Relaxed crystal structures

BaZnAs2 (Imm2), relaxed in r2SCAN:
{"group": "Imm2", "cell": {"a": 23.269, "b": 4.113, "c": 4.237}, "sites": [["Ba", "4c", 0.1124, 0, 0], ["Zn", "4c", 0.2501, 0, 0.4975], ["As", "4c", 0.3144, 0, -0.0022], ["As", "2a", 0, 0, 0.4808], ["As", "2b", 0, 0.5, 0.1125]]}

BaZnSb2 (Imm2), relaxed in r2SCAN:
{"group": "Imm2", "cell": {"a": 24.136, "b": 4.475, "c": 4.532}, "sites": [["Ba", "4c", 0.1164, 0, 0], ["Zn", "4c", 0.2501, 0, 0.4985], ["Sb", "4c", 0.3161, 0, -0.0013], ["Sb", "2a", 0, 0, 0.49], ["Sb", "2b", 0, 0.5, 0.0662]]}

ThZnAs2 (P3m1), relaxed in r2SCAN:
{"group": "P3m1", "cell": {"a": 4.252, "c": 6.641}, "sites": [["Th", "1a", 0, 0, 0], ["As", "1b", "1/3", "2/3", 0.2305], ["As", "1c", "2/3", "1/3", 0.728], ["Zn", "1b", "1/3", "2/3", 0.593]]}

ThZnAs2 (I4/mcm), relaxed in r2SCAN:
{"group": "I4/mcm", "cell": {"a": 7.021, "c": 6.987}, "sites": [["Th", "4a", 0, 0, 0.25], ["Zn", "4b", 0, 0.5, 0.25], ["As", "8h", 0.1838, 0.6838, 0]]}

LaZnAs2 (P4/nmm), relaxed in r2SCAN:
{"group": "P4/nmm", "origin": 2, "cell": {"a": 4.156, "c": 10.326}, "sites": [["La", "2c", 0.25, 0.25, 0.2841], ["Zn", "2a", 0.75, 0.25, 0], ["As", "2b", 0.75, 0.25, 0.5], ["As", "2c", 0.25, 0.25, 0.8522]]}

BaZnAs2 (Imm2), relaxed in r2SCANh:
{"group": "Imm2", "cell": {"a": 23.275, "b": 4.104, "c": 4.232}, "sites": [["Ba", "4c", 0.1121, 0, 0], ["Zn", "4c", 0.2501, 0, 0.4976], ["As", "4c", 0.3144, 0, -0.0023], ["As", "2a", 0, 0, 0.4817], ["As", "2b", 0, 0.5, 0.1117]]}
